Relaxed structures from a DFT study of TiBr4 adsorbed on Si-terminated C49-TiSi2(021) (axes a < c < b)

They can include metastable forms and reference structures, such as a clean host or a free molecule. Learned potentials proposed many of the starting structures, and made any amorphous part.

A slab (Br4Si60Ti31), relaxed in rev-vdW-DF2 with the first 50 atoms held:
95
Lattice="11.7086 0 0 -1.6479 11.592 0 0 0 27.5" pbc="T T F"
Si 1.822 2.099 6
Si 10.859 4.418 6
Si 8.188 6.736 6
Si 5.517 9.055 6
Si 2.845 11.373 6
Si 8.806 2.053 6.371
Si 6.135 4.371 6.371
Si 3.464 6.689 6.371
Si 0.793 9.008 6.371
Si 9.83 11.326 6.371
Ti 7.108 0.096 7.026
Ti 4.437 2.414 7.026
Ti 1.766 4.732 7.026
Ti -0.906 7.051 7.026
Ti 8.132 9.369 7.026
Ti 11.299 2.226 7.299
Ti 8.627 4.544 7.299
Ti 5.956 6.863 7.299
Ti 3.285 9.181 7.299
Ti 0.614 11.499 7.299
Si 9.6 0.269 7.954
Si 6.929 2.587 7.954
Si 4.258 4.906 7.954
Si 1.586 7.224 7.954
Si -1.085 9.543 7.954
Si 4.876 0.222 8.325
Si 2.205 2.541 8.325
Si -0.466 4.859 8.325
Si 8.571 7.177 8.325
Si 5.9 9.496 8.325
Si 0.732 0.844 9.162
Si 9.77 3.162 9.162
Si 7.098 5.481 9.162
Si 4.427 7.799 9.162
Si 1.756 10.117 9.162
Si 7.717 0.797 9.533
Si 5.045 3.115 9.533
Si 2.374 5.434 9.533
Si -0.297 7.752 9.533
Si 8.74 10.07 9.533
Ti 3.347 1.158 10.188
Ti 0.676 3.477 10.188
Ti 9.713 5.795 10.188
Ti 7.042 8.114 10.188
Ti 4.371 10.432 10.188
Ti 10.209 0.97 10.46
Ti 7.538 3.289 10.46
Ti 4.866 5.607 10.46
Ti 2.195 7.926 10.46
Ti -0.476 10.244 10.46
Si 5.844 1.337 11.135
Si 3.172 3.655 11.136
Si 0.501 5.974 11.135
Si 9.537 8.294 11.134
Si 6.869 10.61 11.134
Si 1.149 1.324 11.517
Si 10.187 3.642 11.516
Si 7.514 5.96 11.516
Si 4.843 8.278 11.516
Si 2.172 10.598 11.516
Si 8.716 1.948 12.328
Si 6.043 4.265 12.326
Si 3.372 6.583 12.327
Si 0.702 8.904 12.328
Si 9.739 11.222 12.327
Si 3.93 1.822 12.815
Si 1.25 4.147 12.814
Si 10.288 6.468 12.804
Si 7.619 8.778 12.814
Si 4.956 11.096 12.804
Ti 11.25 2.169 13.337
Ti 8.583 4.489 13.339
Ti 5.906 6.805 13.34
Ti 3.236 9.13 13.339
Ti 0.564 11.443 13.337
Ti 6.462 2.047 13.617
Ti 3.789 4.365 13.62
Ti 1.117 6.686 13.617
Ti 10.153 9.004 13.613
Ti 7.486 11.319 13.613
Si 2.116 2.439 14.338
Si 4.811 0.116 14.36
Si -0.561 4.779 14.36
Si 8.49 7.081 14.368
Si 5.816 9.402 14.367
Si 8.887 2.141 14.645
Si 6.219 4.463 14.643
Si 3.543 6.786 14.643
Si 0.869 9.1 14.645
Si 9.909 11.417 14.647
Br 2.857 0.369 17.491
Br -0.031 2.875 17.493
Br 3.591 4.13 17.759
Ti 2.105 2.418 18.345
Br 1.978 2.27 20.668

A slab (Br4Si60Ti31), relaxed in rev-vdW-DF2 with the first 50 atoms held:
95
Lattice="11.7086 0 0 -1.6479 11.592 0 0 0 27.5" pbc="T T F"
Si 1.822 2.099 6
Si 10.859 4.418 6
Si 8.188 6.736 6
Si 5.517 9.055 6
Si 2.845 11.373 6
Si 8.806 2.053 6.371
Si 6.135 4.371 6.371
Si 3.464 6.689 6.371
Si 0.793 9.008 6.371
Si 9.83 11.326 6.371
Ti 7.108 0.096 7.026
Ti 4.437 2.414 7.026
Ti 1.766 4.732 7.026
Ti -0.906 7.051 7.026
Ti 8.132 9.369 7.026
Ti 11.299 2.226 7.299
Ti 8.627 4.544 7.299
Ti 5.956 6.863 7.299
Ti 3.285 9.181 7.299
Ti 0.614 11.499 7.299
Si 9.6 0.269 7.954
Si 6.929 2.587 7.954
Si 4.258 4.906 7.954
Si 1.586 7.224 7.954
Si -1.085 9.543 7.954
Si 4.876 0.222 8.325
Si 2.205 2.541 8.325
Si -0.466 4.859 8.325
Si 8.571 7.177 8.325
Si 5.9 9.496 8.325
Si 0.732 0.844 9.162
Si 9.77 3.162 9.162
Si 7.098 5.481 9.162
Si 4.427 7.799 9.162
Si 1.756 10.117 9.162
Si 7.717 0.797 9.533
Si 5.045 3.115 9.533
Si 2.374 5.434 9.533
Si -0.297 7.752 9.533
Si 8.74 10.07 9.533
Ti 3.347 1.158 10.188
Ti 0.676 3.477 10.188
Ti 9.713 5.795 10.188
Ti 7.042 8.114 10.188
Ti 4.371 10.432 10.188
Ti 10.209 0.97 10.46
Ti 7.538 3.289 10.46
Ti 4.866 5.607 10.46
Ti 2.195 7.926 10.46
Ti -0.476 10.244 10.46
Si 5.843 1.353 11.128
Si 3.16 3.661 11.132
Si 0.498 5.962 11.139
Si 9.544 8.284 11.125
Si 6.88 10.609 11.148
Si 1.112 1.318 11.502
Si 10.177 3.617 11.51
Si 7.511 5.942 11.495
Si 4.818 8.238 11.501
Si 2.128 10.549 11.475
Si 8.709 1.901 12.332
Si 6.036 4.248 12.32
Si 3.343 6.54 12.313
Si 0.67 8.868 12.319
Si 9.679 11.208 12.325
Si 3.901 1.855 12.801
Si 1.236 4.124 12.83
Si 10.289 6.445 12.805
Si 7.662 8.746 12.811
Si 4.962 11.136 12.792
Ti 8.574 4.494 13.308
Ti 5.911 6.764 13.312
Ti 3.204 9.089 13.318
Ti 0.545 11.444 13.276
Ti 11.233 2.16 13.38
Ti 6.453 2.06 13.635
Ti 3.783 4.35 13.61
Ti 1.099 6.672 13.615
Ti 10.165 9 13.601
Ti 7.446 11.273 13.688
Si 5.671 9.217 14.119
Si 2.982 11.56 14.163
Si 2.105 2.418 14.386
Si -0.578 4.759 14.381
Si 8.517 7.054 14.38
Si 8.904 2.247 14.64
Si 6.217 4.495 14.637
Si 3.522 6.749 14.632
Si 0.867 9.104 14.644
Si 10.026 11.448 14.628
Br 5.55 1.048 16.012
Br 6.92 10.485 16.35
Ti 10.1 0.809 16.389
Br 9.001 2.57 17.645
Br 0.343 0.331 17.715

A slab (Br4Si60Ti31), relaxed in rev-vdW-DF2 with the first 50 atoms held:
95
Lattice="11.7086 0 0 -1.6479 11.592 0 0 0 27.5" pbc="T T F"
Si 1.822 2.099 6
Si 10.859 4.418 6
Si 8.188 6.736 6
Si 5.517 9.055 6
Si 2.845 11.373 6
Si 8.806 2.053 6.371
Si 6.135 4.371 6.371
Si 3.464 6.689 6.371
Si 0.793 9.008 6.371
Si 9.83 11.326 6.371
Ti 7.108 0.096 7.026
Ti 4.437 2.414 7.026
Ti 1.766 4.732 7.026
Ti -0.906 7.051 7.026
Ti 8.132 9.369 7.026
Ti 11.299 2.226 7.299
Ti 8.627 4.544 7.299
Ti 5.956 6.863 7.299
Ti 3.285 9.181 7.299
Ti 0.614 11.499 7.299
Si 9.6 0.269 7.954
Si 6.929 2.587 7.954
Si 4.258 4.906 7.954
Si 1.586 7.224 7.954
Si -1.085 9.543 7.954
Si 4.876 0.222 8.325
Si 2.205 2.541 8.325
Si -0.466 4.859 8.325
Si 8.571 7.177 8.325
Si 5.9 9.496 8.325
Si 0.732 0.844 9.162
Si 9.77 3.162 9.162
Si 7.098 5.481 9.162
Si 4.427 7.799 9.162
Si 1.756 10.117 9.162
Si 7.717 0.797 9.533
Si 5.045 3.115 9.533
Si 2.374 5.434 9.533
Si -0.297 7.752 9.533
Si 8.74 10.07 9.533
Ti 3.347 1.158 10.188
Ti 0.676 3.477 10.188
Ti 9.713 5.795 10.188
Ti 7.042 8.114 10.188
Ti 4.371 10.432 10.188
Ti 10.209 0.97 10.46
Ti 7.538 3.289 10.46
Ti 4.866 5.607 10.46
Ti 2.195 7.926 10.46
Ti -0.476 10.244 10.46
Si 5.845 1.337 11.136
Si 3.173 3.655 11.136
Si 0.501 5.973 11.136
Si 9.538 8.292 11.136
Si 6.867 10.612 11.136
Si 1.149 1.323 11.516
Si 10.187 3.643 11.517
Si 7.514 5.961 11.516
Si 4.843 8.278 11.516
Si 2.172 10.597 11.516
Si 8.714 1.946 12.32
Si 6.044 4.266 12.328
Si 3.373 6.583 12.327
Si 0.701 8.902 12.327
Si 9.739 11.221 12.328
Si 3.929 1.823 12.811
Si 1.255 4.143 12.815
Si 10.291 6.462 12.815
Si 7.618 8.784 12.811
Si 4.949 11.098 12.814
Ti 11.251 2.17 13.334
Ti 8.579 4.489 13.334
Ti 5.908 6.809 13.338
Ti 3.237 9.126 13.337
Ti 0.567 11.444 13.338
Ti 6.466 2.048 13.617
Ti 3.79 4.366 13.615
Ti 1.117 6.684 13.613
Ti 10.155 9.004 13.615
Ti 7.484 11.327 13.618
Si 4.795 0.128 14.368
Si 2.123 2.437 14.359
Si -0.56 4.751 14.35
Si 8.48 7.082 14.359
Si 5.818 9.402 14.368
Si 8.887 2.145 14.645
Si 6.216 4.461 14.646
Si 3.542 6.78 14.644
Si 0.872 9.098 14.644
Si 9.908 11.418 14.646
Br 1.555 4.254 17.565
Br 10.368 6.787 17.562
Br 9.617 3.008 17.692
Ti -0.6 4.713 18.351
Br -0.558 4.764 20.682

A slab (Br4Si60Ti31), relaxed in rev-vdW-DF2 with the first 50 atoms held:
95
Lattice="11.7086 0 0 -1.6479 11.592 0 0 0 27.5" pbc="T T F"
Si 1.822 2.099 6
Si 10.859 4.418 6
Si 8.188 6.736 6
Si 5.517 9.055 6
Si 2.845 11.373 6
Si 8.806 2.053 6.371
Si 6.135 4.371 6.371
Si 3.464 6.689 6.371
Si 0.793 9.008 6.371
Si 9.83 11.326 6.371
Ti 7.108 0.096 7.026
Ti 4.437 2.414 7.026
Ti 1.766 4.732 7.026
Ti -0.906 7.051 7.026
Ti 8.132 9.369 7.026
Ti 11.299 2.226 7.299
Ti 8.627 4.544 7.299
Ti 5.956 6.863 7.299
Ti 3.285 9.181 7.299
Ti 0.614 11.499 7.299
Si 9.6 0.269 7.954
Si 6.929 2.587 7.954
Si 4.258 4.906 7.954
Si 1.586 7.224 7.954
Si -1.085 9.543 7.954
Si 4.876 0.222 8.325
Si 2.205 2.541 8.325
Si -0.466 4.859 8.325
Si 8.571 7.177 8.325
Si 5.9 9.496 8.325
Si 0.732 0.844 9.162
Si 9.77 3.162 9.162
Si 7.098 5.481 9.162
Si 4.427 7.799 9.162
Si 1.756 10.117 9.162
Si 7.717 0.797 9.533
Si 5.045 3.115 9.533
Si 2.374 5.434 9.533
Si -0.297 7.752 9.533
Si 8.74 10.07 9.533
Ti 3.347 1.158 10.188
Ti 0.676 3.477 10.188
Ti 9.713 5.795 10.188
Ti 7.042 8.114 10.188
Ti 4.371 10.432 10.188
Ti 10.209 0.97 10.46
Ti 7.538 3.289 10.46
Ti 4.866 5.607 10.46
Ti 2.195 7.926 10.46
Ti -0.476 10.244 10.46
Si 5.843 1.336 11.136
Si 3.172 3.655 11.136
Si 0.501 5.975 11.136
Si 9.54 8.292 11.136
Si 6.867 10.61 11.136
Si 1.148 1.324 11.516
Si 10.185 3.642 11.516
Si 7.515 5.96 11.516
Si 4.844 8.278 11.516
Si 2.173 10.598 11.517
Si 8.715 1.947 12.327
Si 6.043 4.266 12.327
Si 3.373 6.584 12.328
Si 0.7 8.901 12.32
Si 9.739 11.222 12.328
Si 3.925 1.825 12.814
Si 1.252 4.147 12.812
Si 10.291 6.461 12.814
Si 7.624 8.779 12.811
Si 4.949 11.098 12.815
Ti 11.25 2.172 13.338
Ti 8.579 4.489 13.337
Ti 5.91 6.807 13.338
Ti 3.237 9.125 13.334
Ti 0.565 11.444 13.334
Ti 6.46 2.047 13.613
Ti 3.789 4.367 13.615
Ti 1.118 6.689 13.618
Ti 10.161 9.003 13.617
Ti 7.485 11.321 13.615
Si 4.782 0.115 14.35
Si 2.114 2.445 14.358
Si -0.548 4.765 14.368
Si 8.489 7.084 14.368
Si 5.818 9.392 14.359
Si 8.884 2.143 14.644
Si 6.215 4.461 14.644
Si 3.542 6.782 14.646
Si 0.873 9.1 14.645
Si 9.91 11.416 14.646
Br 4.017 2.181 17.555
Br 5.256 11.227 17.563
Br 1.603 9.997 17.696
Ti 4.751 0.106 18.348
Br 4.794 0.165 20.679

A slab (Br4Si60Ti31), relaxed in rev-vdW-DF2 with the first 50 atoms held:
95
Lattice="11.7086 0 0 -1.6479 11.592 0 0 0 27.5" pbc="T T F"
Si 1.822 2.099 6
Si 10.859 4.418 6
Si 8.188 6.736 6
Si 5.517 9.055 6
Si 2.845 11.373 6
Si 8.806 2.053 6.371
Si 6.135 4.371 6.371
Si 3.464 6.689 6.371
Si 0.793 9.008 6.371
Si 9.83 11.326 6.371
Ti 7.108 0.096 7.026
Ti 4.437 2.414 7.026
Ti 1.766 4.732 7.026
Ti -0.906 7.051 7.026
Ti 8.132 9.369 7.026
Ti 11.299 2.226 7.299
Ti 8.627 4.544 7.299
Ti 5.956 6.863 7.299
Ti 3.285 9.181 7.299
Ti 0.614 11.499 7.299
Si 9.6 0.269 7.954
Si 6.929 2.587 7.954
Si 4.258 4.906 7.954
Si 1.586 7.224 7.954
Si -1.085 9.543 7.954
Si 4.876 0.222 8.325
Si 2.205 2.541 8.325
Si -0.466 4.859 8.325
Si 8.571 7.177 8.325
Si 5.9 9.496 8.325
Si 0.732 0.844 9.162
Si 9.77 3.162 9.162
Si 7.098 5.481 9.162
Si 4.427 7.799 9.162
Si 1.756 10.117 9.162
Si 7.717 0.797 9.533
Si 5.045 3.115 9.533
Si 2.374 5.434 9.533
Si -0.297 7.752 9.533
Si 8.74 10.07 9.533
Ti 3.347 1.158 10.188
Ti 0.676 3.477 10.188
Ti 9.713 5.795 10.188
Ti 7.042 8.114 10.188
Ti 4.371 10.432 10.188
Ti 10.209 0.97 10.46
Ti 7.538 3.289 10.46
Ti 4.866 5.607 10.46
Ti 2.195 7.926 10.46
Ti -0.476 10.244 10.46
Si 5.843 1.337 11.136
Si 3.172 3.657 11.136
Si 0.502 5.974 11.136
Si 9.539 8.291 11.136
Si 6.867 10.61 11.136
Si 1.148 1.323 11.516
Si 10.186 3.641 11.516
Si 7.515 5.96 11.516
Si 4.844 8.28 11.517
Si 2.172 10.598 11.516
Si 8.715 1.947 12.327
Si 6.044 4.266 12.328
Si 3.371 6.583 12.32
Si 0.701 8.903 12.328
Si 9.739 11.22 12.327
Si 3.924 1.828 12.811
Si 1.254 4.143 12.814
Si 10.295 6.46 12.811
Si 7.621 8.779 12.815
Si 4.948 11.099 12.815
Ti 11.251 2.17 13.337
Ti 8.581 4.489 13.338
Ti 5.908 6.807 13.334
Ti 3.236 9.126 13.334
Ti 0.565 11.446 13.338
Ti 6.46 2.049 13.615
Ti 3.789 4.371 13.617
Ti 1.123 6.685 13.617
Ti 10.156 9.002 13.615
Ti 7.483 11.32 13.613
Si 5.807 9.388 14.35
Si 4.785 0.127 14.359
Si 2.124 2.447 14.368
Si -0.548 4.765 14.368
Si 8.489 7.074 14.359
Si 8.886 2.143 14.644
Si 6.213 4.463 14.646
Si 3.544 6.782 14.645
Si 0.873 9.098 14.646
Si 9.908 11.417 14.644
Br 7.923 8.886 17.564
Br 5.026 11.418 17.564
Br 4.278 7.639 17.696
Ti 5.769 9.345 18.354
Br 5.815 9.396 20.685
